Relaxed structures: Fm-3m Ag(110) on I-42m Ag2BaGeS4(110)

10 cells of Ag(110) on 3 of Ag2BaGeS4(110), with [001] along [001]; the film is strained by +0.1% and −2.0% in the plane and +1.3% along its normal. The learned potential PET-MAD placed the film on the substrate, for up to three pairs of terminations. DFT then relaxed up to 6 Å on each side of the interface, with the rest of the substrate held and the rest of the film rigid, and the same atoms of each slab alone.

The interface (Ag110Ba15Ge15S60), relaxed in r2SCAN+rVV10:
200
Lattice="5.1118 6.1553 0 -13.6735 6.1553 0 0 0 48" pbc="T T F"
S -4.677 2.249 6.518
S 1.585 2.249 6.518
S -5.827 8.405 6.518
Ag -10.674 6.502 6.666
Ag -4.413 6.502 6.666
Ag 1.849 6.501 6.666
S -1.505 2.795 8.348
S -8.917 8.951 8.348
S -2.655 8.951 8.348
Ge -3.712 2.98 8.368
Ge -11.124 9.136 8.368
Ge -4.862 9.136 8.368
Ba -7.347 6.091 8.524
Ba -1.085 6.091 8.524
Ba -8.497 12.246 8.524
S -10.456 5.138 8.586
S -4.194 5.138 8.586
S 2.067 5.138 8.586
S -4.524 2.072 10.248
S -11.936 8.227 10.248
S -5.674 8.227 10.248
Ag -0.881 2.728 10.793
Ag -8.293 8.884 10.793
Ag -2.031 8.884 10.793
Ag -10.282 6.48 10.935
Ag -4.02 6.48 10.935
Ag 2.242 6.48 10.935
S -8.199 5.157 11.449
S -1.937 5.157 11.449
S -9.348 11.313 11.449
Ge 0 0 13.259
S -0.608 2.131 13.259
Ba -3.706 3.078 13.259
Ba 2.556 3.078 13.259
S -11.467 5.949 13.259
S -5.205 5.949 13.259
S 1.056 5.949 13.259
Ge -7.412 6.155 13.259
Ge -1.15 6.155 13.259
S -8.02 8.286 13.259
S -1.758 8.286 13.259
Ba -4.856 9.233 13.259
S -8.211 5.193 15.088
S -1.949 5.193 15.088
S 4.313 5.193 15.088
Ag -6.837 3.078 15.667
Ag -0.575 3.078 15.667
Ag -10.543 6.155 15.667
Ag -4.281 6.155 15.667
Ag 1.981 6.155 15.667
Ag -7.987 9.233 15.667
S -4.505 2.115 16.247
S 1.757 2.115 16.247
S -5.655 8.271 16.247
Ba 0 0 18.076
S -1.5 2.871 18.076
Ge -3.706 3.078 18.076
Ge 2.556 3.078 18.076
S -10.576 5.209 18.076
S -4.314 5.209 18.076
S 1.948 5.209 18.076
Ba -7.412 6.155 18.076
Ba -1.15 6.155 18.076
S -8.911 9.027 18.076
S -2.65 9.027 18.076
Ge -4.856 9.233 18.076
S -4.505 2.115 19.905
S 1.757 2.115 19.905
S -5.655 8.271 19.905
Ag -6.837 3.078 20.484
Ag -0.575 3.078 20.484
Ag -10.543 6.155 20.484
Ag -4.281 6.155 20.484
Ag 1.981 6.155 20.484
Ag -7.987 9.233 20.484
S -8.211 5.193 21.064
S -1.949 5.193 21.064
S 4.313 5.193 21.064
Ge 0 0 22.893
S -0.608 2.131 22.893
Ba -3.706 3.078 22.893
Ba 2.556 3.078 22.893
S -11.467 5.949 22.893
S -5.205 5.949 22.893
S 1.056 5.949 22.893
Ge -7.412 6.155 22.893
Ge -1.15 6.155 22.893
S -8.02 8.286 22.893
S -1.758 8.286 22.893
Ba -4.856 9.233 22.893
S -8.18 5.16 24.722
S -1.948 5.179 24.717
S -9.363 11.299 24.689
Ag 2.228 6.44 25.246
Ag -0.854 2.772 25.342
Ag -10.28 6.387 25.282
Ag -4.049 6.42 25.295
Ag -8.248 8.881 25.374
Ag -1.98 8.924 25.388
S -11.905 8.223 25.8
S -4.517 2.074 25.88
S -5.629 8.26 25.91
S 2.064 5.191 27.639
Ge -11.096 9.186 27.62
Ba -8.488 12.215 27.567
Ge -3.645 2.962 27.726
S -4.246 5.117 27.695
S -10.463 5.215 27.724
Ba -7.351 6.074 27.703
Ba -1.084 6.056 27.69
Ge -4.796 9.21 27.743
S -1.443 2.828 27.771
S -8.908 8.949 27.806
S -2.601 8.993 27.85
S 1.459 2.184 29.361
S 0.75 7.984 29.509
S -5.74 8.237 29.527
Ag 2.7 5.434 30.039
Ag -4.174 5.954 30.019
Ag -10.853 6.248 29.997
Ag -2.029 1.69 31.274
Ag -3.846 8.395 31.332
Ag -6.26 10.071 31.335
Ag -8.45 11.988 31.328
Ag -4.322 3.481 31.378
Ag 0.395 4.549 31.359
Ag -6.577 5.23 31.404
Ag -1.723 6.454 31.38
Ag -8.641 7.146 31.404
Ag -10.863 8.993 31.378
Ag -8.95 4.665 32.724
Ag 0.301 2.148 32.803
Ag -1.923 4.035 32.794
Ag 2.874 5.292 32.777
Ag -4.128 5.888 32.805
Ag -11.153 6.462 32.755
Ag 0.66 7.083 32.762
Ag -1.573 8.94 32.805
Ag -8.575 9.581 32.833
Ag -6.328 7.701 32.86
Ag -2.082 1.581 34.235
Ag -4.3 3.399 34.249
Ag 0.49 4.642 34.244
Ag -3.951 8.369 34.239
Ag -10.979 8.946 34.235
Ag -6.183 10.186 34.248
Ag -6.532 5.244 34.276
Ag -1.722 6.505 34.28
Ag -8.754 7.111 34.269
Ag -8.403 12.042 34.28
Ag 0.318 2.192 35.719
Ag -1.91 4.039 35.708
Ag -8.916 4.653 35.695
Ag 2.877 5.263 35.684
Ag -4.124 5.887 35.689
Ag -11.128 6.499 35.701
Ag 0.664 7.106 35.706
Ag -6.343 7.725 35.718
Ag -1.568 8.96 35.734
Ag -8.58 9.578 35.725
Ag -2.068 1.576 37.182
Ag -4.291 3.422 37.182
Ag 0.488 4.653 37.182
Ag -6.515 5.269 37.182
Ag -1.735 6.5 37.182
Ag -8.738 7.116 37.182
Ag -3.959 8.347 37.182
Ag -10.962 8.962 37.182
Ag -6.182 10.193 37.182
Ag -8.406 12.04 37.182
Ag 0.323 2.189 38.628
Ag -1.901 4.036 38.628
Ag -8.904 4.651 38.628
Ag 2.878 5.267 38.628
Ag -4.125 5.882 38.628
Ag -11.127 6.498 38.628
Ag 0.655 7.113 38.628
Ag -6.348 7.729 38.628
Ag -1.569 8.96 38.628
Ag -8.572 9.575 38.628
Ag -2.067 1.573 40.13
Ag -4.291 3.419 40.13
Ag 0.489 4.65 40.13
Ag -6.514 5.266 40.13
Ag -1.735 6.497 40.13
Ag -8.738 7.112 40.13
Ag -3.958 8.343 40.13
Ag -10.961 8.959 40.13
Ag -6.182 10.19 40.13
Ag -8.405 12.036 40.13
Ag 0.32 2.187 41.487
Ag -1.904 4.034 41.487
Ag -8.907 4.649 41.487
Ag 2.876 5.265 41.487
Ag -4.127 5.88 41.487
Ag -11.13 6.496 41.487
Ag 0.652 7.112 41.487
Ag -6.351 7.727 41.487
Ag -1.571 8.958 41.487
Ag -8.574 9.574 41.487

The strained slab of Fm-3m Ag(110) alone (Ag80), relaxed in r2SCAN+rVV10:
80
Lattice="5.1118 6.1553 0 -13.6735 6.1553 0 0 0 24" pbc="T T F"
Ag -2.08 1.566 6.959
Ag -4.303 3.414 6.962
Ag 0.476 4.643 6.959
Ag -6.522 5.264 6.962
Ag -1.748 6.488 6.96
Ag -8.747 7.104 6.962
Ag -3.975 8.33 6.961
Ag -10.972 8.952 6.958
Ag -6.195 10.181 6.961
Ag -8.418 12.028 6.959
Ag 0.314 2.18 8.315
Ag -1.911 4.027 8.321
Ag -8.913 4.64 8.315
Ag 2.868 5.258 8.317
Ag -4.133 5.873 8.326
Ag -11.137 6.489 8.317
Ag 0.645 7.105 8.319
Ag -6.359 7.722 8.327
Ag -1.581 8.952 8.314
Ag -8.582 9.567 8.319
Ag -2.075 1.565 9.827
Ag -4.302 3.409 9.828
Ag 0.479 4.641 9.828
Ag -6.524 5.256 9.828
Ag -1.741 6.491 9.828
Ag -8.749 7.104 9.828
Ag -3.966 8.338 9.829
Ag -10.97 8.951 9.826
Ag -6.191 10.184 9.829
Ag -8.414 12.029 9.826
Ag 0.313 2.18 11.27
Ag -1.911 4.028 11.271
Ag -8.913 4.644 11.271
Ag 2.87 5.259 11.27
Ag -4.133 5.874 11.27
Ag -11.137 6.49 11.272
Ag 0.647 7.105 11.271
Ag -6.357 7.72 11.272
Ag -1.578 8.951 11.272
Ag -8.58 9.567 11.271
Ag -2.076 1.566 12.736
Ag -4.3 3.412 12.736
Ag 0.479 4.643 12.736
Ag -6.524 5.259 12.736
Ag -1.744 6.49 12.736
Ag -8.747 7.105 12.736
Ag -3.968 8.336 12.736
Ag -10.971 8.952 12.736
Ag -6.191 10.183 12.736
Ag -8.415 12.03 12.736
Ag 0.314 2.179 14.183
Ag -1.91 4.025 14.183
Ag -8.913 4.641 14.183
Ag 2.869 5.256 14.183
Ag -4.133 5.872 14.183
Ag -11.136 6.488 14.183
Ag 0.646 7.103 14.183
Ag -6.357 7.719 14.183
Ag -1.578 8.95 14.183
Ag -8.581 9.565 14.183
Ag -2.076 1.562 15.685
Ag -4.3 3.409 15.685
Ag 0.48 4.64 15.685
Ag -6.523 5.255 15.685
Ag -1.744 6.487 15.685
Ag -8.747 7.102 15.685
Ag -3.968 8.333 15.685
Ag -10.97 8.949 15.685
Ag -6.191 10.18 15.685
Ag -8.415 12.026 15.685
Ag 0.311 2.177 17.042
Ag -1.913 4.024 17.042
Ag -8.916 4.639 17.042
Ag 2.867 5.255 17.042
Ag -4.136 5.87 17.042
Ag -11.139 6.486 17.042
Ag 0.643 7.101 17.042
Ag -6.36 7.717 17.042
Ag -1.58 8.948 17.042
Ag -8.583 9.563 17.042
